Relaxed structures from a DFT study of SiMe4 adsorbed on bare CoSi2(111), ending in a Si-Co-Si trilayer

They can include metastable forms and reference structures, such as a clean host or a free molecule. Learned potentials proposed many of the starting structures, and made any amorphous part.

A slab (C4Co27H12Si55), relaxed in r2SCAN+rVV10 with the first 27 atoms held:
98
Lattice="11.2586 0 0 -5.6293 9.7502 0 0 0 29" pbc="T T F"
Si 0 0 5
Si 3.753 0 5
Si 7.506 0 5
Si -1.876 3.25 5
Si 1.876 3.25 5
Si 5.629 3.25 5
Si -3.753 6.5 5
Si 0 6.5 5
Si 3.753 6.5 5
Co 0 2.167 5.766
Co 3.753 2.167 5.766
Co 7.506 2.167 5.766
Co -1.876 5.417 5.766
Co 1.876 5.417 5.766
Co 5.629 5.417 5.766
Co -3.753 8.667 5.766
Co 0 8.667 5.766
Co 3.753 8.667 5.766
Si 1.876 1.083 6.532
Si 5.629 1.083 6.532
Si 9.382 1.083 6.532
Si 0 4.333 6.532
Si 3.753 4.333 6.532
Si 7.506 4.333 6.532
Si -1.876 7.583 6.532
Si 1.876 7.583 6.532
Si 5.629 7.583 6.532
Si 0.005 2.159 8.041
Si 3.757 2.163 8.041
Si 7.512 2.163 8.041
Si -1.873 5.412 8.044
Si 1.884 5.412 8.044
Si 5.634 5.414 8.041
Si -3.751 8.665 8.041
Si 0.006 8.666 8.044
Si 3.761 8.665 8.041
Co 1.88 1.08 8.845
Co 5.634 1.082 8.844
Co 9.388 1.079 8.845
Co 0.005 4.326 8.842
Co 3.759 4.329 8.845
Co 7.509 4.329 8.844
Co -1.875 7.582 8.841
Co 1.885 7.582 8.842
Co 5.634 7.581 8.844
Si 3.757 -0.001 9.634
Si -1.873 3.245 9.634
Si 1.882 3.246 9.636
Si 5.634 3.247 9.64
Si -3.75 6.497 9.633
Si 0.005 6.497 9.615
Si 3.759 6.497 9.636
Si -5.625 9.747 9.642
Si 1.881 9.749 9.635
Si 1.885 1.077 11.14
Si 5.639 1.079 11.139
Si 9.393 1.076 11.14
Si 0.01 4.322 11.138
Si 3.765 4.326 11.14
Si 7.513 4.325 11.139
Si -1.87 7.579 11.138
Si 1.891 7.579 11.138
Si 5.639 7.579 11.14
Co -1.868 3.243 11.929
Co 1.885 3.243 11.931
Co 5.638 3.245 11.938
Co -3.746 6.495 11.928
Co 0.009 6.495 11.901
Co 3.762 6.496 11.932
Co -5.621 9.745 11.94
Co -1.869 9.745 11.929
Co 1.886 9.745 11.931
Si 0.005 2.164 12.596
Si 3.758 2.163 12.592
Si 7.511 2.163 12.592
Si -1.871 5.413 12.571
Si 1.882 5.413 12.574
Si 5.635 5.413 12.592
Si -3.747 8.663 12.595
Si 0.006 8.663 12.572
Si 3.758 8.663 12.597
H -0.025 4.692 15.009
H -1.608 7.413 14.967
H 1.524 7.394 15.04
C -0.07 4.733 16.101
C -1.604 7.388 16.061
C 1.461 7.386 16.133
H -0.969 4.193 16.411
H -2.524 6.893 16.38
H -1.643 8.423 16.41
H 0.795 4.186 16.484
H 2.364 6.899 16.509
H 1.479 8.426 16.469
Si -0.087 6.503 16.716
C -0.135 6.507 18.589
H -1.027 5.999 18.962
H 0.736 5.998 19.009
H -0.145 7.526 18.983

A slab (C4Co27H12Si55), relaxed in r2SCAN+rVV10 with the first 27 atoms held:
98
Lattice="11.2586 0 0 -5.6293 9.7502 0 0 0 29" pbc="T T F"
Si 0 0 5
Si 3.753 0 5
Si 7.506 0 5
Si -1.876 3.25 5
Si 1.876 3.25 5
Si 5.629 3.25 5
Si -3.753 6.5 5
Si 0 6.5 5
Si 3.753 6.5 5
Co 0 2.167 5.766
Co 3.753 2.167 5.766
Co 7.506 2.167 5.766
Co -1.876 5.417 5.766
Co 1.876 5.417 5.766
Co 5.629 5.417 5.766
Co -3.753 8.667 5.766
Co 0 8.667 5.766
Co 3.753 8.667 5.766
Si 1.876 1.083 6.532
Si 5.629 1.083 6.532
Si 9.382 1.083 6.532
Si 0 4.333 6.532
Si 3.753 4.333 6.532
Si 7.506 4.333 6.532
Si -1.876 7.583 6.532
Si 1.876 7.583 6.532
Si 5.629 7.583 6.532
Si 0.002 2.165 8.042
Si 3.758 2.163 8.045
Si 7.514 2.165 8.042
Si -1.871 5.414 8.039
Si 1.879 5.415 8.042
Si 5.637 5.415 8.042
Si -3.748 8.66 8.042
Si 0.005 8.66 8.042
Si 3.758 8.663 8.041
Co 1.879 1.078 8.841
Co 5.637 1.079 8.842
Co 9.387 1.08 8.846
Co 0.002 4.332 8.843
Co 3.758 4.333 8.841
Co 7.514 4.332 8.844
Co -1.871 7.577 8.844
Co 1.881 7.58 8.846
Co 5.635 7.58 8.846
Si -1.872 3.247 9.64
Si 1.88 3.248 9.624
Si 5.636 3.248 9.625
Si -3.748 6.497 9.64
Si 0.005 6.497 9.64
Si 3.758 6.499 9.637
Si -5.626 9.746 9.638
Si -1.872 9.745 9.625
Si 1.883 9.746 9.638
Si 1.883 1.074 11.137
Si 5.644 1.074 11.138
Si 9.392 1.077 11.141
Si 0.007 4.329 11.138
Si 3.764 4.332 11.138
Si 7.519 4.329 11.139
Si -1.866 7.574 11.139
Si 1.887 7.577 11.141
Si 5.64 7.577 11.141
Co -1.867 3.245 11.938
Co 1.884 3.245 11.914
Co 5.64 3.246 11.916
Co -3.744 6.495 11.938
Co 0.009 6.495 11.937
Co 3.762 6.495 11.934
Co -5.62 9.745 11.934
Co -1.867 9.742 11.916
Co 1.885 9.745 11.935
Si 0.008 2.164 12.589
Si 3.759 2.163 12.553
Si 7.51 2.164 12.59
Si -1.871 5.413 12.597
Si 1.882 5.411 12.589
Si 5.635 5.411 12.59
Si -3.746 8.664 12.59
Si 0.004 8.664 12.591
Si 3.759 8.663 12.594
H 2.179 1.262 15.031
H 3.737 3.995 15.016
H 5.313 1.28 15.052
C 2.206 1.298 16.124
C 5.272 1.316 16.145
C 3.724 3.963 16.11
H 2.832 4.501 16.442
H 2.18 0.266 16.485
H 5.307 0.286 16.507
H 1.29 1.791 16.458
H 6.178 1.822 16.489
H 4.598 4.515 16.463
Si 3.73 2.198 16.743
C 3.715 2.216 18.616
H 3.717 1.201 19.022
H 2.826 2.723 19
H 4.59 2.734 19.015

A slab (C4Co27H12Si55), relaxed in r2SCAN+rVV10 with the first 27 atoms held:
98
Lattice="11.2586 0 0 -5.6293 9.7502 0 0 0 29" pbc="T T F"
Si 0 0 5
Si 3.753 0 5
Si 7.506 0 5
Si -1.876 3.25 5
Si 1.876 3.25 5
Si 5.629 3.25 5
Si -3.753 6.5 5
Si 0 6.5 5
Si 3.753 6.5 5
Co 0 2.167 5.766
Co 3.753 2.167 5.766
Co 7.506 2.167 5.766
Co -1.876 5.417 5.766
Co 1.876 5.417 5.766
Co 5.629 5.417 5.766
Co -3.753 8.667 5.766
Co 0 8.667 5.766
Co 3.753 8.667 5.766
Si 1.876 1.083 6.532
Si 5.629 1.083 6.532
Si 9.382 1.083 6.532
Si 0 4.333 6.532
Si 3.753 4.333 6.532
Si 7.506 4.333 6.532
Si -1.876 7.583 6.532
Si 1.876 7.583 6.532
Si 5.629 7.583 6.532
Si 0.006 2.163 8.039
Si 3.756 2.165 8.041
Si 7.514 2.165 8.042
Si -1.871 5.41 8.042
Si 1.882 5.41 8.042
Si 5.635 5.413 8.041
Si -3.75 8.665 8.041
Si 0.005 8.664 8.045
Si 3.762 8.665 8.042
Co 1.879 1.081 8.843
Co 5.634 1.083 8.842
Co 9.391 1.082 8.844
Co 0.005 4.326 8.844
Co 3.758 4.33 8.846
Co 7.511 4.33 8.846
Co -1.874 7.578 8.841
Co 1.884 7.579 8.841
Co 5.635 7.58 8.845
Si -1.872 3.247 9.64
Si 1.882 3.247 9.64
Si 5.634 3.249 9.638
Si -3.75 6.495 9.638
Si 0.005 6.495 9.624
Si 3.76 6.496 9.637
Si -5.624 9.746 9.64
Si -1.873 9.748 9.625
Si 1.883 9.748 9.624
Si 1.885 1.078 11.139
Si 5.64 1.081 11.137
Si 9.396 1.078 11.139
Si 0.011 4.323 11.139
Si 3.764 4.326 11.141
Si 7.516 4.326 11.141
Si -1.87 7.574 11.137
Si 1.892 7.574 11.138
Si 5.641 7.577 11.141
Co -1.867 3.244 11.938
Co 1.886 3.244 11.938
Co 5.639 3.244 11.935
Co -3.743 6.494 11.935
Co 0.01 6.492 11.914
Co 3.763 6.494 11.933
Co -5.62 9.744 11.937
Co -1.869 9.745 11.916
Co 1.888 9.745 11.915
Si 0.006 2.162 12.597
Si 3.76 2.16 12.591
Si 7.512 2.16 12.591
Si -1.868 5.413 12.589
Si 1.882 5.413 12.589
Si 5.636 5.412 12.594
Si -3.744 8.663 12.591
Si 0.007 8.662 12.553
Si 3.758 8.663 12.589
H -1.521 7.69 15.035
H 1.627 7.763 14.999
H 5.611 0.687 15.061
C -1.46 7.676 16.127
C 1.605 7.771 16.092
C 5.619 0.626 16.153
H -1.442 6.628 16.44
H 1.674 6.733 16.428
H 2.504 8.292 16.433
H 4.72 1.132 16.515
H 6.485 1.193 16.506
H -2.381 8.123 16.511
Si 0.052 8.597 16.741
C 0.075 8.566 18.613
H 0.104 7.542 18.992
H -0.813 9.048 19.029
H 0.95 9.089 19.008

A slab (C4Co27H12Si55), relaxed in rev-vdW-DF2 with the first 27 atoms held:
98
Lattice="11.3464 0 0 -5.6732 9.8263 0 0 0 29.2262" pbc="T T F"
Si 0 0 5.039
Si 3.782 0 5.039
Si 7.564 0 5.039
Si -1.891 3.275 5.039
Si 1.891 3.275 5.039
Si 5.673 3.275 5.039
Si -3.782 6.551 5.039
Si 0 6.551 5.039
Si 3.782 6.551 5.039
Co 0 2.184 5.811
Co 3.782 2.184 5.811
Co 7.565 2.184 5.811
Co -1.891 5.459 5.811
Co 1.891 5.459 5.811
Co 5.673 5.459 5.811
Co -3.782 8.735 5.811
Co 0 8.735 5.811
Co 3.782 8.735 5.811
Si 1.891 1.091 6.583
Si 5.673 1.091 6.583
Si 9.455 1.091 6.583
Si 0 4.367 6.583
Si 3.782 4.367 6.583
Si 7.564 4.367 6.583
Si -1.891 7.642 6.583
Si 1.891 7.642 6.583
Si 5.673 7.642 6.583
Si 0.004 2.177 8.102
Si 3.786 2.18 8.102
Si 7.569 2.18 8.102
Si -1.889 5.455 8.105
Si 1.898 5.455 8.105
Si 5.678 5.457 8.102
Si -3.781 8.733 8.102
Si 0.005 8.734 8.105
Si 3.789 8.733 8.102
Co 1.895 1.088 8.917
Co 5.678 1.09 8.917
Co 9.461 1.088 8.917
Co 0.004 4.36 8.914
Co 3.788 4.363 8.917
Co 7.567 4.363 8.917
Co -1.89 7.641 8.913
Co 1.899 7.641 8.914
Co 5.677 7.641 8.917
Si -1.888 3.271 9.725
Si 1.897 3.271 9.726
Si 5.678 3.272 9.73
Si -3.779 6.547 9.725
Si 0.004 6.548 9.707
Si 3.788 6.547 9.726
Si -5.669 9.823 9.731
Si -1.887 9.825 9.725
Si 1.896 9.825 9.726
Si 1.899 1.085 11.233
Si 5.682 1.088 11.233
Si 9.466 1.085 11.233
Si 0.009 4.357 11.23
Si 3.793 4.36 11.233
Si 7.571 4.36 11.232
Si -1.885 7.638 11.23
Si 1.904 7.638 11.23
Si 5.682 7.638 11.233
Co -1.883 3.268 12.037
Co 1.899 3.269 12.038
Co 5.681 3.27 12.045
Co -3.776 6.547 12.036
Co 0.008 6.545 12.011
Co 3.791 6.547 12.038
Co -5.665 9.821 12.046
Co -1.885 9.821 12.037
Co 1.9 9.821 12.038
Si 0.004 2.181 12.735
Si 3.787 2.18 12.732
Si 7.569 2.18 12.732
Si -1.887 5.455 12.712
Si 1.896 5.456 12.714
Si 5.678 5.456 12.732
Si -3.777 8.73 12.734
Si 0.005 8.731 12.714
Si 3.786 8.73 12.736
H -0.012 4.716 15.131
H -1.594 7.452 15.12
H 1.554 7.441 15.163
C -0.037 4.752 16.232
C -1.577 7.421 16.221
C 1.504 7.419 16.264
H -0.935 4.205 16.561
H 0.844 4.202 16.601
H -2.501 6.92 16.552
H 2.417 6.921 16.627
H -1.613 8.462 16.581
H 1.527 8.462 16.617
Si -0.046 6.528 16.86
C -0.074 6.521 18.742
H -0.969 6.006 19.125
H -0.08 7.545 19.145
H 0.808 6.006 19.152

A slab (C4Co27H12Si55), relaxed in vdW-DF2 with the first 27 atoms held:
98
Lattice="11.6053 0 0 -5.8027 10.0505 0 0 0 29.8932" pbc="T T F"
Si 0 0 5.154
Si 3.869 0 5.154
Si 7.737 0 5.154
Si -1.934 3.35 5.154
Si 1.934 3.35 5.154
Si 5.802 3.35 5.154
Si -3.869 6.7 5.154
Si 0 6.7 5.154
Si 3.869 6.7 5.154
Co 0 2.234 5.944
Co 3.869 2.234 5.944
Co 7.737 2.234 5.944
Co -1.934 5.584 5.944
Co 1.934 5.584 5.944
Co 5.802 5.584 5.944
Co -3.869 8.934 5.944
Co 0 8.934 5.944
Co 3.869 8.934 5.944
Si 1.934 1.116 6.733
Si 5.802 1.116 6.733
Si 9.671 1.116 6.733
Si 0 4.466 6.733
Si 3.869 4.466 6.733
Si 7.737 4.466 6.733
Si -1.934 7.817 6.733
Si 1.934 7.817 6.733
Si 5.802 7.817 6.733
Si 0.004 2.227 8.28
Si 3.873 2.23 8.281
Si 7.742 2.229 8.281
Si -1.93 5.579 8.283
Si 1.94 5.58 8.283
Si 5.807 5.581 8.281
Si -3.867 8.932 8.28
Si 0.005 8.932 8.283
Si 3.875 8.932 8.28
Co 1.938 1.113 9.126
Co 5.807 1.115 9.126
Co 9.676 1.112 9.125
Co 0.005 4.46 9.122
Co 3.874 4.463 9.127
Co 7.74 4.463 9.125
Co -1.933 7.816 9.121
Co 1.942 7.816 9.123
Co 5.806 7.815 9.126
Si -1.931 3.346 9.966
Si 1.939 3.346 9.97
Si 5.807 3.347 9.972
Si -3.866 6.697 9.965
Si 0.004 6.697 9.951
Si 3.874 6.697 9.97
Si -5.798 10.047 9.973
Si -1.931 10.049 9.967
Si 1.939 10.048 9.968
Si 1.943 1.109 11.502
Si 5.813 1.111 11.502
Si 9.683 1.108 11.501
Si 0.011 4.457 11.499
Si 3.879 4.46 11.503
Si 7.746 4.459 11.501
Si -1.927 7.812 11.498
Si 1.947 7.811 11.499
Si 5.812 7.812 11.501
Co -1.926 3.341 12.322
Co 1.942 3.343 12.326
Co 5.811 3.344 12.33
Co -3.862 6.696 12.321
Co 0.008 6.694 12.3
Co 3.878 6.696 12.327
Co -5.794 10.045 12.332
Co -1.928 10.045 12.323
Co 1.945 10.045 12.324
Si -1.932 5.579 13.037
Si 1.938 5.58 13.046
Si 0.004 8.932 13.041
Si 0.003 2.231 13.061
Si 3.873 2.23 13.058
Si 7.74 2.231 13.058
Si 5.807 5.58 13.058
Si -3.864 8.93 13.059
Si 3.871 8.93 13.062
H -0.08 4.869 15.639
H -1.692 7.633 15.559
H 1.484 7.605 15.686
C -0.151 4.918 16.73
C -1.704 7.608 16.652
C 1.398 7.604 16.777
H -1.058 4.38 17.025
H -2.63 7.111 16.96
H -1.75 8.643 17.005
H 0.705 4.372 17.139
H 1.409 8.647 17.109
H 2.294 7.118 17.177
Si -0.18 6.713 17.345
C -0.263 6.726 19.239
H -1.164 6.219 19.598
H -0.282 7.748 19.629
H 0.6 6.219 19.68
